Relaxed structures from a DFT study of an O vacancy near the interface of Si2N2O on Si(001)

They can include metastable forms and reference structures, such as a clean host or a free molecule. Learned potentials proposed many of the starting structures, and made any amorphous part.

A periodic cell (H8N50O24Si161, charge +2), relaxed in r2SCAN:
243
Lattice="11.5491 0 0 0 11.5491 0 -0.0578 0.2343 28.0609" pbc="T T T"
O 7.299 7.544 0.148
N 11.415 0.211 0.175
N 3.569 3.418 0.282
Si 5.119 3.944 0.734
Si 6.602 11.439 0.667
Si 1.468 0.337 0.905
Si 5.822 7.715 0.863
Si 1.401 7.772 0.925
Si 9.799 0.049 1.008
Si 9.717 3.825 0.957
Si 10.543 7.765 1.026
Si 2.134 4.05 1.137
Si 6.01 1.925 1.905
Si 1.958 9.812 2.042
Si 5.971 9.679 2.142
Si 5.626 5.787 2.182
Si 9.723 5.854 2.156
Si 9.817 9.637 2.265
Si 9.703 1.966 2.366
Si 1.775 2.1 2.401
Si 1.978 5.994 2.377
Si 3.936 1.992 3.394
Si 7.703 5.827 3.44
Si 3.929 9.782 3.402
Si 7.716 2.008 3.556
Si 7.833 9.617 3.566
Si 0.156 9.742 3.626
Si 0.01 5.788 3.656
Si 3.874 5.942 3.699
Si 11.521 2.018 3.818
Si 3.923 0.109 4.837
Si 7.736 0.045 4.886
Si 3.907 3.897 4.859
Si 7.718 3.946 4.881
Si 7.728 7.712 4.916
Si 0.055 7.779 4.948
Si 3.923 7.913 4.923
Si 0.053 0.05 5.047
Si -0.001 3.951 5.082
Si 5.801 3.944 6.249
Si 2.022 0.097 6.29
Si 5.813 0.077 6.25
Si 9.625 0.066 6.314
Si 2.001 3.9 6.28
Si 9.586 3.943 6.33
Si 1.99 7.798 6.29
Si 5.819 7.81 6.306
Si 9.652 7.758 6.297
Si 5.801 2.019 7.608
Si 1.995 5.835 7.617
Si 5.776 5.849 7.637
Si 1.972 2.008 7.657
Si 9.613 2.005 7.658
Si 9.623 5.848 7.685
Si 1.975 9.72 7.653
Si 5.802 9.737 7.659
Si 9.61 9.694 7.669
Si 0.013 2.013 8.983
Si 3.888 2.031 8.998
Si 7.69 2.016 9.012
Si 0.049 5.807 8.971
Si 3.866 5.825 9.022
Si 7.685 5.842 9.026
Si 0.025 9.713 8.992
Si 3.88 9.724 9.031
Si 7.695 9.735 9.047
Si 0.005 0.106 10.346
Si 0.033 7.739 10.297
Si 3.855 7.762 10.336
Si 3.864 0.137 10.368
Si 7.681 0.129 10.402
Si 0.017 3.908 10.388
Si 3.843 3.912 10.42
Si 7.682 3.911 10.41
Si 7.666 7.777 10.35
Si 9.637 7.74 11.617
Si 9.635 0.115 11.712
Si 1.927 0.175 11.71
Si 5.744 7.735 11.709
Si 1.933 7.769 11.684
Si 5.748 0.139 11.77
Si 1.909 3.906 11.808
Si 5.754 3.889 11.794
Si 9.631 3.901 11.752
Si 9.63 9.664 12.931
Si 1.901 9.755 12.94
Si 9.582 5.87 13.04
Si 5.698 9.69 12.981
Si 5.752 5.825 13.114
Si 1.922 5.881 13.105
Si 9.664 1.988 13.162
Si 1.891 2.003 13.251
Si 5.727 2.016 13.254
Si 7.67 9.553 14.19
Si 3.764 9.716 14.323
Si -0.007 9.834 14.269
Si 11.489 5.997 14.379
Si 7.741 1.938 14.515
Si 3.845 5.812 14.501
Si 7.684 5.783 14.456
Si 3.784 1.991 14.699
Si 11.513 2.046 14.677
Si 7.652 11.371 15.588
Si 3.739 7.823 15.699
Si 7.58 7.759 15.71
Si 11.501 8.005 15.654
Si -0.016 4.19 15.835
Si 7.814 3.886 15.882
Si 3.769 11.452 15.907
Si 11.407 11.504 15.926
Si 3.788 4.008 16.073
Si 9.525 8.235 16.896
Si 5.827 10.697 16.872
Si 5.619 8.187 17.016
Si 1.815 7.881 17.071
Si 5.882 3.664 17.19
Si 1.778 11.119 17.243
Si 9.342 11.123 17.176
Si 9.714 4.41 17.304
Si 1.773 4.647 17.311
O 9.265 1.012 18.02
N 1.655 6.309 18.013
N 1.828 9.462 17.987
N 9.072 9.591 18.077
N 6.069 2.2 18.253
H 10.043 3.361 18.296
Si 9.712 6.572 18.422
O 5.262 7.271 18.386
O 1.451 3.531 18.498
N 1.869 0.678 18.594
N 6.275 4.693 18.595
Si 6.134 0.51 18.694
N 8.21 7.146 19.081
Si 5.415 5.958 19.334
Si 1.668 2.223 19.414
Si 8.814 1.465 19.494
Si 6.6 3.276 19.497
Si 8.257 8.835 19.474
Si 1.057 6.549 19.646
N 10.963 7.033 19.608
N 4.817 11.263 19.584
Si 3.256 0.362 19.681
Si 1.583 9.47 19.686
N 7.464 0.47 19.881
N 4.028 5.128 19.939
H 7.87 6.644 19.893
N 3.312 2.057 19.965
N 8.192 3.018 19.993
O 6.775 9.363 19.98
O 0.021 9.636 20.129
N 2.034 7.911 20.321
O 10.069 1.166 20.481
Si 4.055 3.421 20.639
N 2.476 10.647 20.593
Si 10.795 8.331 20.731
Si 5.444 10.065 20.68
O 5.652 3.147 20.831
N 1.27 5.335 20.785
O 6.153 6.469 20.771
N 0.751 2.512 20.944
N 9.168 8.727 20.976
Si 2.938 5.479 21.203
N 4.616 8.675 21.352
Si 7.476 0.314 21.589
Si 10.805 2.074 21.609
Si 8.384 3.255 21.704
O 9.991 3.495 21.833
Si 1.277 3.93 21.789
Si 2.965 8.137 21.781
N 2.998 3.899 21.855
Si 5.685 7.48 21.932
N 6.021 11.065 22.004
H 7.633 4.412 22.183
O 11.423 8 22.201
Si 2.381 10.786 22.267
N 8.683 10.952 22.369
N 8.008 1.741 22.507
N 3.06 6.583 22.478
Si 8.732 9.289 22.506
O 1.07 11.49 22.836
O 3.607 11.656 22.78
N 7.088 8.388 22.899
N 2.462 9.249 22.958
Si 5.13 0.299 23.223
N 10.732 1.428 23.241
H 6.539 9.222 23.173
H 6.056 2.506 23.289
Si 9.129 0.715 23.43
N 5.179 2.01 23.357
N 5.308 6.681 23.443
N 0.75 4.292 23.479
Si 11.013 7.922 23.765
Si 0.833 1.147 23.888
N 2.234 2.177 23.918
N 9.708 9.061 23.933
Si 3.79 6.018 23.993
N 10.324 6.403 24.045
O 7.69 5.884 24.159
Si 6.703 7.143 24.191
Si 3.906 2.622 24.276
N 3.555 4.342 24.399
Si 11.203 5.039 24.513
Si 1.924 3.722 24.634
Si 2.053 9.32 24.614
N 0.811 8.101 24.816
N 5.471 11.345 24.815
H 1.508 10.6 24.942
N 8.56 11.522 24.934
Si 9.05 5.814 25.01
H 5.305 10.396 25.129
N 9.768 4.272 25.184
Si 9.363 10.047 25.308
N 3.181 6.778 25.417
O 0.675 0.867 25.478
O 6.54 7.768 25.65
O 3.345 9.318 25.68
N 4.175 2.063 25.945
N 0.586 5.527 25.925
Si 1.477 6.942 25.893
Si 5.441 0.935 26.087
O 10.661 10.529 26.145
N 6.917 1.911 26.278
N 1.706 3.297 26.309
Si 8.326 0.893 26.41
N 9.833 1.688 26.368
O 8.758 6.6 26.398
O 8.458 9.26 26.389
Si 11.098 0.512 26.55
Si 9.751 3.354 26.623
Si 3.496 7.989 26.625
Si 7.784 7.854 26.718
Si 2.991 2.463 27.108
Si 0.837 4.414 27.271
O 5.859 4.358 27.331
N 1.96 7.679 27.384
Si 6.922 3.15 27.46
O 5.491 11.582 27.456
N 8.457 3.694 27.743
O 4.682 8.073 27.691
H 10.116 8.076 27.661
O 2.475 1.064 27.794
N 10.864 3.919 27.773
N 8.219 11.775 28.038

A periodic cell (H8N50O24Si161), relaxed in r2SCAN:
243
Lattice="11.5491 0 0 0 11.5491 0 -0.0578 0.2343 28.0609" pbc="T T T"
O 7.258 7.557 0.121
N 11.484 0.154 0.201
N 3.693 3.352 0.303
Si 6.62 0.015 0.676
Si 5.314 3.793 0.727
Si 5.787 7.745 0.83
Si 1.539 0.308 0.913
Si 9.694 3.844 0.91
Si 1.397 7.732 0.924
Si 9.821 0.091 0.99
Si 10.535 7.766 1.029
Si 2.279 4.016 1.135
Si 5.969 1.924 2.038
Si 1.982 9.778 2.047
Si 5.632 5.766 2.106
Si 5.971 9.723 2.085
Si 9.714 5.854 2.151
Si 9.814 9.662 2.242
Si 9.704 2.001 2.358
Si 1.824 2.085 2.406
Si 2.005 5.958 2.373
Si 3.96 1.951 3.45
Si 7.681 5.841 3.416
Si 3.955 9.77 3.404
Si 7.822 9.629 3.537
Si 7.731 2.001 3.59
Si 0.019 5.768 3.635
Si 0.156 9.735 3.608
Si 3.915 5.923 3.677
Si 11.538 2.02 3.79
Si 3.907 0.079 4.87
Si 3.91 3.887 4.866
Si 7.726 3.96 4.877
Si 7.731 7.72 4.894
Si 0.062 7.766 4.927
Si 3.942 7.892 4.911
Si 7.748 11.585 4.897
Si 0.058 0.05 5.031
Si 0.009 3.941 5.076
Si 5.808 3.944 6.249
Si 2.012 0.078 6.303
Si 5.817 0.065 6.256
Si 9.636 0.056 6.315
Si 2.008 3.905 6.282
Si 9.593 3.951 6.324
Si 1.998 7.792 6.274
Si 5.83 7.809 6.302
Si 9.656 7.759 6.279
Si 5.803 2.016 7.606
Si 1.993 5.837 7.617
Si 5.783 5.849 7.637
Si 1.969 2.005 7.654
Si 9.613 2.006 7.65
Si 9.628 5.853 7.68
Si 1.968 9.704 7.657
Si 5.807 9.73 7.664
Si 9.621 9.686 7.669
Si 0.012 2.015 8.981
Si 3.887 2.031 8.995
Si 7.692 2.016 9.009
Si 0.05 5.814 8.973
Si 3.868 5.829 9.019
Si 7.69 5.844 9.025
Si 0.026 9.703 9.001
Si 3.879 9.721 9.03
Si 7.701 9.731 9.047
Si 0.003 0.107 10.345
Si 0.03 7.737 10.311
Si 3.853 7.763 10.34
Si 3.86 0.137 10.366
Si 7.681 0.129 10.401
Si 0.014 3.911 10.387
Si 3.841 3.914 10.418
Si 7.681 3.912 10.41
Si 7.668 7.776 10.355
Si 9.634 7.742 11.627
Si 9.633 0.117 11.713
Si 1.923 0.179 11.711
Si 5.742 7.74 11.713
Si 1.933 7.773 11.691
Si 5.745 0.141 11.769
Si 1.907 3.911 11.809
Si 5.749 3.894 11.796
Si 9.628 3.905 11.754
Si 9.625 9.669 12.936
Si 1.896 9.761 12.945
Si 9.577 5.872 13.047
Si 5.692 9.695 12.986
Si 5.744 5.831 13.119
Si 1.918 5.885 13.111
Si 9.659 1.991 13.164
Si 1.887 2.008 13.254
Si 5.72 2.019 13.255
Si 7.666 9.562 14.196
Si 3.756 9.726 14.33
Si -0.012 9.841 14.276
Si 11.483 6.004 14.385
Si 7.735 1.944 14.516
Si 3.837 5.822 14.511
Si 7.677 5.79 14.46
Si 3.777 1.996 14.707
Si 11.506 2.053 14.681
Si 7.644 11.38 15.595
Si 3.722 7.836 15.71
Si 7.572 7.768 15.715
Si 11.488 8.012 15.662
Si -0.024 4.198 15.841
Si 7.806 3.893 15.883
Si 3.756 11.455 15.922
Si 11.398 11.512 15.932
Si 3.781 4.016 16.081
Si 9.513 8.246 16.907
Si 5.819 10.707 16.882
Si 5.609 8.195 17.019
Si 1.794 7.891 17.089
Si 5.877 3.673 17.196
Si 9.332 11.132 17.186
Si 9.701 4.422 17.306
Si 1.763 4.653 17.321
Si 1.758 11.127 17.265
O 9.264 1.017 18.031
N 1.635 6.315 18.013
N 1.787 9.471 18.007
N 9.062 9.602 18.082
N 6.067 2.209 18.248
H 10.031 3.369 18.291
Si 9.699 6.583 18.433
O 5.248 7.268 18.372
O 1.442 3.525 18.49
N 1.846 0.686 18.608
N 6.28 4.705 18.592
Si 6.128 0.521 18.705
N 8.194 7.162 19.079
Si 5.404 5.963 19.337
Si 1.651 2.235 19.438
Si 8.814 1.465 19.511
Si 6.605 3.284 19.494
Si 8.244 8.849 19.492
N 10.946 7.028 19.611
N 4.8 11.273 19.571
Si 3.238 0.367 19.691
Si 1.042 6.546 19.658
Si 1.557 9.472 19.717
N 7.457 0.475 19.886
N 4.024 5.123 19.927
H 7.848 6.661 19.89
N 3.303 2.06 19.968
N 8.192 3.019 19.991
O 6.753 9.379 19.971
O 0.007 9.609 20.205
N 2.019 7.908 20.313
O 10.071 1.168 20.49
Si 4.053 3.419 20.649
N 2.467 10.653 20.606
Si 5.424 10.086 20.687
O 5.653 3.152 20.816
N 1.273 5.321 20.77
O 6.132 6.501 20.759
Si 10.766 8.291 20.783
N 0.74 2.525 20.948
N 9.144 8.733 20.985
Si 2.934 5.477 21.196
N 4.586 8.701 21.347
Si 7.462 0.321 21.605
Si 10.801 2.079 21.631
Si 8.371 3.253 21.714
O 9.976 3.496 21.831
Si 1.274 3.933 21.826
Si 2.94 8.14 21.779
N 3.003 3.906 21.858
Si 5.663 7.51 21.931
N 5.988 11.103 21.992
H 7.609 4.409 22.167
O 11.332 7.872 22.243
Si 2.359 10.786 22.289
N 8.663 10.956 22.381
N 7.998 1.742 22.513
N 3.06 6.589 22.458
Si 8.711 9.293 22.528
O 1.076 11.566 22.801
N 7.059 8.426 22.875
N 2.371 9.229 22.941
O 3.594 11.598 22.863
Si 5.119 0.344 23.237
H 6.51 9.25 23.172
N 10.719 1.436 23.258
N 5.086 2.062 23.287
H 5.966 2.561 23.275
N 0.723 4.318 23.449
N 5.297 6.719 23.43
Si 9.122 0.711 23.456
Si 10.876 7.773 23.82
Si 0.832 1.179 23.909
N 2.173 2.259 23.937
N 9.682 9.046 23.939
O 7.712 5.917 23.987
Si 3.791 6.052 23.987
Si 6.732 7.142 24.149
N 10.164 6.311 24.169
Si 3.835 2.672 24.265
N 3.511 4.4 24.418
Si 11.126 5.018 24.487
Si 1.895 9.265 24.587
Si 1.857 3.835 24.733
N 0.737 7.982 24.809
H 1.204 10.484 24.814
N 5.571 11.45 24.804
N 8.615 11.527 24.966
N 9.884 4.094 25.206
Si 8.714 5.403 25.191
H 5.494 10.505 25.154
Si 9.37 10.026 25.332
N 3.197 6.854 25.386
O 0.721 0.781 25.477
O 6.555 7.744 25.616
O 3.151 9.395 25.694
N 0.77 5.352 25.817
N 4.222 2.118 25.899
Si 1.495 6.876 25.864
Si 5.59 1.118 26.029
N 7.052 2.064 26.083
O 10.684 10.448 26.186
Si 8.357 0.981 26.411
N 9.941 1.611 26.44
N 1.754 3.191 26.373
O 8.721 6.527 26.428
O 8.461 9.226 26.4
Si 7.268 3.82 26.527
Si 11.162 0.419 26.573
Si 3.438 8.061 26.607
Si 9.917 3.268 26.686
Si 7.791 7.805 26.701
Si 3.083 2.416 27.132
Si 0.937 4.351 27.311
O 5.961 4.362 27.35
O 5.579 0.239 27.419
N 1.931 7.622 27.376
N 8.546 3.657 27.682
H 10.117 8.035 27.661
O 4.64 8.183 27.658
O 2.576 1 27.82
N 10.975 3.902 27.857
N 8.227 0.299 28.046

A periodic cell (H8N50O24Si161), relaxed in r2SCAN:
243
Lattice="11.5491 0 0 0 11.5491 0 -0.0578 0.2343 28.0609" pbc="T T T"
O 7.369 7.511 0.114
N 11.314 0.257 0.171
N 3.498 3.34 0.331
Si 9.46 3.972 0.713
Si 6.53 11.545 0.667
Si 5.106 3.74 0.845
Si 1.371 0.347 0.891
Si 5.896 7.666 0.863
Si 1.359 7.784 0.91
Si 9.679 0.148 0.973
Si 10.471 7.844 0.991
Si 2.08 4.036 1.124
Si 1.888 9.825 2.037
Si 5.816 1.867 2.078
Si 9.61 5.912 2.083
Si 5.953 9.686 2.082
Si 9.508 2.109 2.239
Si 5.584 5.731 2.159
Si 9.739 9.715 2.238
Si 1.668 2.106 2.401
Si 1.916 5.99 2.358
Si 7.631 5.837 3.442
Si 3.892 9.78 3.369
Si 3.809 1.947 3.465
Si 7.614 2.019 3.584
Si 11.467 5.792 3.593
Si 7.772 9.645 3.559
Si 0.077 9.772 3.606
Si 11.351 2.07 3.726
Si 3.826 5.942 3.673
Si 3.828 0.071 4.869
Si 7.688 0.056 4.901
Si 3.829 3.9 4.861
Si 7.664 3.96 4.894
Si 7.669 7.727 4.904
Si 11.524 7.786 4.907
Si 3.863 7.911 4.9
Si 11.503 0.101 5
Si 11.469 3.965 5.045
Si 5.736 3.952 6.247
Si 1.922 0.092 6.281
Si 5.75 0.077 6.251
Si 9.57 0.064 6.325
Si 1.923 3.909 6.264
Si 9.535 3.95 6.335
Si 1.919 7.8 6.259
Si 5.759 7.817 6.295
Si 9.594 7.763 6.289
Si 1.918 2.01 7.646
Si 5.756 2.022 7.607
Si 1.934 5.841 7.605
Si 5.729 5.855 7.635
Si 1.896 9.714 7.643
Si 9.575 2.007 7.664
Si 9.58 5.854 7.686
Si 5.755 9.738 7.659
Si 9.57 9.69 7.676
Si 3.842 2.029 8.993
Si 7.652 2.013 9.014
Si 11.526 2.007 8.993
Si 0.006 5.808 8.978
Si 3.816 5.825 9.011
Si 7.644 5.841 9.026
Si 3.823 9.723 9.016
Si 11.526 9.698 9.011
Si 7.653 9.728 9.05
Si 0.002 7.729 10.317
Si 3.821 7.761 10.33
Si -0.021 0.097 10.361
Si 3.833 0.131 10.367
Si 7.657 0.122 10.408
Si -0.008 3.904 10.396
Si 3.814 3.91 10.416
Si 7.658 3.907 10.414
Si 7.641 7.77 10.358
Si 9.611 7.728 11.636
Si 9.612 0.104 11.728
Si 1.909 0.161 11.725
Si 5.717 7.724 11.708
Si 1.913 7.759 11.693
Si 5.724 0.125 11.775
Si 1.891 3.898 11.816
Si 5.731 3.88 11.794
Si 9.61 3.892 11.764
Si 1.904 9.738 12.959
Si 5.694 9.671 12.991
Si 9.623 9.652 12.951
Si 5.747 5.812 13.118
Si 1.92 5.871 13.116
Si 9.575 5.858 13.061
Si 9.656 1.978 13.181
Si 1.887 1.993 13.264
Si 5.72 2.006 13.259
Si 7.666 9.53 14.211
Si 3.772 9.686 14.347
Si -0.001 9.815 14.286
Si 11.493 5.984 14.394
Si 7.734 1.929 14.533
Si 3.85 5.794 14.512
Si 7.678 5.766 14.475
Si 3.787 1.976 14.712
Si 11.516 2.031 14.698
Si 7.658 11.354 15.598
Si 7.599 7.735 15.743
Si 3.78 7.791 15.732
Si -0.021 7.987 15.676
Si 7.822 3.877 15.912
Si 0.003 4.182 15.856
Si 3.795 11.43 15.917
Si 11.439 11.48 15.948
Si 3.806 3.994 16.088
Si 9.558 8.201 16.923
Si 5.845 10.672 16.899
Si 1.856 7.852 17.091
Si 5.652 8.156 17.081
Si 5.893 3.656 17.23
Si 9.365 11.099 17.17
Si 9.742 4.406 17.333
Si 1.802 4.631 17.335
Si 1.827 11.088 17.268
O 9.286 0.99 18
N 1.692 6.291 18.04
N 1.912 9.429 17.992
N 9.101 9.573 18.064
N 6.078 2.173 18.263
H 10.089 3.329 18.284
O 1.503 3.489 18.498
Si 9.778 6.566 18.486
O 5.33 7.254 18.46
N 1.934 0.64 18.615
N 6.307 4.676 18.63
Si 6.152 0.472 18.728
N 8.269 7.136 19.119
Si 1.732 2.187 19.427
Si 5.508 5.955 19.447
Si 8.849 1.436 19.483
Si 6.641 3.242 19.502
Si 8.309 8.833 19.497
N 4.862 11.178 19.611
Si 3.323 0.32 19.718
Si 1.129 6.544 19.697
N 11.032 7.035 19.663
Si 1.671 9.434 19.699
N 7.497 0.455 19.874
H 7.925 6.658 19.947
N 3.377 2.027 19.976
N 8.244 2.996 19.953
N 4.11 5.112 20.008
O 6.826 9.356 19.97
O 0.094 9.64 20.045
O 10.123 1.148 20.442
N 2.128 7.892 20.356
N 2.536 10.608 20.62
Si 4.121 3.39 20.671
Si 10.854 8.393 20.74
O 5.715 3.095 20.846
N 1.351 5.301 20.798
Si 5.511 9.971 20.77
N 0.807 2.475 20.939
O 6.27 6.422 20.869
N 9.238 8.791 20.958
Si 3.011 5.451 21.263
N 4.762 8.542 21.488
Si 7.479 0.318 21.59
Si 10.841 2.054 21.585
Si 8.428 3.254 21.666
O 10.039 3.483 21.777
Si 1.341 3.886 21.792
Si 3.1 8.105 21.829
N 3.06 3.852 21.889
N 6.016 11.111 21.995
H 7.686 4.43 22.092
Si 5.934 7.364 22.186
O -0.026 8.19 22.21
Si 2.409 10.754 22.292
N 8.689 10.96 22.35
N 8.022 1.762 22.476
N 3.09 6.558 22.537
Si 8.681 9.274 22.503
N 7.229 8.352 22.817
O 1.054 11.405 22.831
O 3.594 11.695 22.773
N 2.578 9.232 22.992
Si 5.128 0.306 23.225
N 10.732 1.411 23.206
H 5.997 2.54 23.327
Si 9.117 0.712 23.404
N 5.129 2.025 23.357
N 0.796 4.267 23.431
N 5.411 6.256 23.555
Si 11.081 8.077 23.768
H 6.983 8.486 23.798
Si 0.78 1.061 23.884
N 10.487 6.501 23.931
N 9.73 9.145 23.94
N 2.152 2.115 23.952
O 7.883 5.816 23.973
Si 3.78 5.944 24.023
Si 3.824 2.586 24.269
Si 11.311 5.115 24.413
N 3.465 4.292 24.46
Si 2.188 9.351 24.647
Si 1.852 3.667 24.683
Si 6.486 5.727 24.796
N 5.445 11.387 24.822
Si 9.198 5.917 24.853
N 0.868 8.211 24.861
H 1.775 10.691 24.937
N 8.507 11.598 24.913
N 9.9 4.346 25.033
H 5.358 10.434 25.143
Si 9.168 10.054 25.296
O 0.527 0.681 25.443
N 3.208 6.779 25.426
O 3.449 9.299 25.737
O 6.437 7.027 25.829
N 4.088 2.074 25.938
N 0.672 5.533 25.865
Si 1.512 6.983 25.887
Si 5.424 1.041 26.04
N 6.854 2.071 26.063
O 8.01 9.193 26.074
O 8.943 6.73 26.238
Si 8.229 1.053 26.346
N 9.784 1.766 26.334
N 1.586 3.219 26.343
O 10.357 10.499 26.325
Si 9.758 3.453 26.464
Si 6.861 3.788 26.469
Si 10.947 0.483 26.55
Si 7.688 7.701 26.608
Si 3.551 7.952 26.654
Si 2.92 2.429 27.132
N 8.343 3.951 27.335
Si 0.779 4.426 27.26
N 1.989 7.678 27.401
O 5.458 11.748 27.441
O 5.721 4.313 27.464
H 10.014 8.209 27.639
N 10.769 4.013 27.72
O 4.723 8.053 27.727
O 2.401 1.01 27.787
N 8.115 0.357 27.987

A periodic cell (H8N50O24Si161, charge +2), relaxed in HSE06:
243
Lattice="11.5491 0 0 0 11.5491 0 -0.0578 0.2343 28.0609" pbc="T T T"
O 7.282 7.526 0.136
N 11.411 0.185 0.173
N 3.57 3.383 0.298
Si 6.605 11.428 0.67
Si 5.119 3.905 0.757
Si 1.461 0.31 0.905
Si 1.392 7.741 0.928
Si 5.812 7.692 0.858
Si 9.8 0.03 1.007
Si 9.723 3.803 0.968
Si 10.533 7.74 1.049
Si 2.136 4.019 1.142
Si 6.01 1.897 1.931
Si 1.946 9.784 2.046
Si 5.968 9.659 2.139
Si 5.622 5.766 2.188
Si 9.719 5.829 2.175
Si 9.813 9.621 2.276
Si 9.706 1.941 2.372
Si 1.772 2.071 2.405
Si 1.972 5.967 2.381
Si 3.935 1.968 3.396
Si 3.924 9.76 3.401
Si 7.696 5.803 3.451
Si 7.721 1.985 3.569
Si 7.826 9.595 3.57
Si 0.151 9.718 3.634
Si 0.008 5.763 3.666
Si 3.869 5.921 3.704
Si 11.521 1.994 3.826
Si 3.919 0.085 4.841
Si 3.903 3.874 4.861
Si 7.715 3.924 4.891
Si 7.722 7.691 4.921
Si 3.917 7.894 4.925
Si 7.733 11.569 4.894
Si 0.05 7.755 4.953
Si -0.003 3.926 5.09
Si 0.05 11.575 5.055
Si 2.021 0.073 6.295
Si 5.808 0.054 6.254
Si 2 3.876 6.285
Si 5.795 3.92 6.254
Si 9.583 3.921 6.338
Si 9.647 7.736 6.301
Si 1.985 7.776 6.294
Si 5.812 7.788 6.309
Si 9.621 11.59 6.32
Si 5.795 1.995 7.613
Si 1.99 5.813 7.62
Si 5.77 5.826 7.641
Si 1.967 1.985 7.662
Si 9.607 1.982 7.663
Si 9.618 5.827 7.69
Si 1.969 9.697 7.657
Si 5.796 9.715 7.663
Si 9.605 9.67 7.675
Si 0.008 1.99 8.986
Si 3.882 2.009 9.003
Si 7.684 1.993 9.015
Si 0.044 5.784 8.974
Si 3.861 5.802 9.025
Si 7.679 5.819 9.029
Si 0.02 9.69 8.996
Si 3.874 9.702 9.035
Si 7.689 9.712 9.05
Si 0.027 7.716 10.3
Si 3.847 7.741 10.338
Si -0.002 11.632 10.349
Si 3.857 0.114 10.371
Si 7.674 0.106 10.405
Si 0.011 3.885 10.391
Si 3.836 3.889 10.423
Si 7.675 3.889 10.413
Si 7.659 7.754 10.353
Si 9.632 7.717 11.618
Si 1.919 0.153 11.712
Si 1.926 7.746 11.686
Si 5.736 7.715 11.71
Si 9.628 11.641 11.714
Si 5.74 0.118 11.773
Si 1.902 3.883 11.811
Si 5.746 3.868 11.796
Si 9.624 3.878 11.754
Si 9.624 9.641 12.932
Si 1.895 9.732 12.941
Si 9.575 5.847 13.041
Si 5.69 9.669 12.984
Si 5.742 5.806 13.112
Si 1.913 5.858 13.107
Si 9.657 1.964 13.164
Si 1.883 1.979 13.253
Si 5.718 1.994 13.255
Si 7.664 9.533 14.189
Si 3.756 9.691 14.326
Si -0.012 9.812 14.271
Si 11.481 5.976 14.382
Si 7.732 1.918 14.514
Si 3.837 5.789 14.501
Si 7.673 5.765 14.452
Si 3.775 1.966 14.699
Si 11.504 2.021 14.68
Si 7.643 11.349 15.588
Si 7.573 7.741 15.708
Si 3.728 7.799 15.701
Si 11.492 7.984 15.658
Si -0.026 4.167 15.836
Si 7.8 3.87 15.876
Si 3.76 11.424 15.909
Si 11.4 11.477 15.93
Si 3.779 3.983 16.069
Si 9.513 8.22 16.899
Si 5.818 10.669 16.873
Si 5.613 8.16 17.012
Si 1.805 7.855 17.077
Si 5.874 3.634 17.192
Si 9.332 11.101 17.175
Si 9.697 4.398 17.293
Si 1.765 4.621 17.312
Si 1.774 11.09 17.251
O 9.257 0.981 18.028
N 1.646 6.283 18.015
N 1.824 9.435 17.992
N 9.065 9.572 18.073
N 6.063 2.172 18.252
H 10.002 3.348 18.287
Si 9.707 6.558 18.421
O 5.263 7.233 18.373
O 1.449 3.496 18.491
N 1.87 0.648 18.603
N 6.265 4.659 18.596
Si 6.128 0.484 18.697
N 8.208 7.133 19.08
Si 5.408 5.928 19.33
Si 1.666 2.198 19.418
Si 8.803 1.438 19.498
Si 6.59 3.244 19.498
Si 8.255 8.819 19.471
Si 1.052 6.524 19.648
N 10.958 7.008 19.608
N 4.813 11.24 19.586
Si 3.251 0.335 19.687
Si 1.583 9.442 19.69
N 7.452 0.448 19.886
N 4.023 5.098 19.939
H 7.853 6.631 19.884
N 3.304 2.03 19.972
N 8.184 2.989 19.993
O 6.775 9.347 19.982
O 0.024 9.607 20.134
N 2.031 7.883 20.323
O 10.057 1.145 20.484
Si 4.049 3.398 20.637
N 2.481 10.614 20.601
Si 10.792 8.305 20.73
Si 5.445 10.047 20.684
O 5.643 3.119 20.83
N 1.269 5.31 20.788
O 6.141 6.447 20.764
N 0.744 2.491 20.943
N 9.167 8.713 20.97
Si 2.935 5.456 21.201
N 4.615 8.656 21.353
Si 7.47 0.29 21.592
Si 10.797 2.051 21.608
Si 8.377 3.222 21.702
O 9.982 3.467 21.831
Si 1.275 3.903 21.793
Si 2.967 8.118 21.777
N 2.996 3.878 21.857
Si 5.676 7.453 21.929
N 6.014 11.046 22.011
H 7.623 4.375 22.187
O 11.406 7.972 22.203
Si 2.381 10.759 22.274
N 8.673 10.926 22.376
N 8.005 1.712 22.507
N 3.074 6.563 22.469
Si 8.727 9.263 22.503
O 1.076 11.475 22.835
O 3.606 11.625 22.796
N 7.085 8.358 22.887
N 2.455 9.22 22.96
Si 5.126 0.28 23.234
N 10.729 1.401 23.235
H 6.536 9.191 23.157
H 6.042 2.49 23.284
Si 9.127 0.69 23.427
N 5.171 1.988 23.37
N 5.309 6.657 23.442
N 0.74 4.264 23.479
Si 11.004 7.898 23.766
Si 0.831 1.128 23.885
N 2.225 2.165 23.924
N 9.698 9.036 23.933
Si 3.788 5.998 23.989
N 10.323 6.38 24.058
O 7.692 5.865 24.16
Si 6.706 7.122 24.182
Si 3.894 2.603 24.282
N 3.544 4.325 24.403
Si 11.199 5.013 24.515
Si 1.915 3.709 24.645
Si 2.042 9.289 24.615
N 0.801 8.072 24.816
N 5.472 11.33 24.825
H 1.486 10.569 24.93
N 8.563 11.509 24.937
Si 9.047 5.796 25.018
H 5.291 10.387 25.143
N 9.767 4.256 25.197
Si 9.358 10.029 25.306
N 3.175 6.767 25.408
O 0.666 0.839 25.471
O 6.546 7.756 25.635
O 3.323 9.299 25.69
N 0.608 5.483 25.912
Si 1.475 6.914 25.887
N 4.172 2.048 25.95
Si 5.441 0.925 26.091
O 10.653 10.51 26.143
N 6.919 1.893 26.288
N 1.706 3.265 26.317
Si 8.329 0.875 26.415
N 9.834 1.671 26.374
O 8.751 6.585 26.398
O 8.459 9.242 26.389
Si 11.094 0.489 26.549
Si 9.754 3.336 26.633
Si 3.481 7.967 26.626
Si 7.779 7.84 26.712
Si 2.99 2.437 27.118
Si 0.842 4.385 27.274
O 5.861 4.325 27.358
N 1.949 7.644 27.384
Si 6.932 3.133 27.457
O 5.493 11.58 27.463
O 4.667 8.042 27.691
H 10.089 8.048 27.69
O 2.47 1.038 27.802
N 8.462 3.668 27.757
N 10.865 3.907 27.78
N 8.22 11.761 28.042
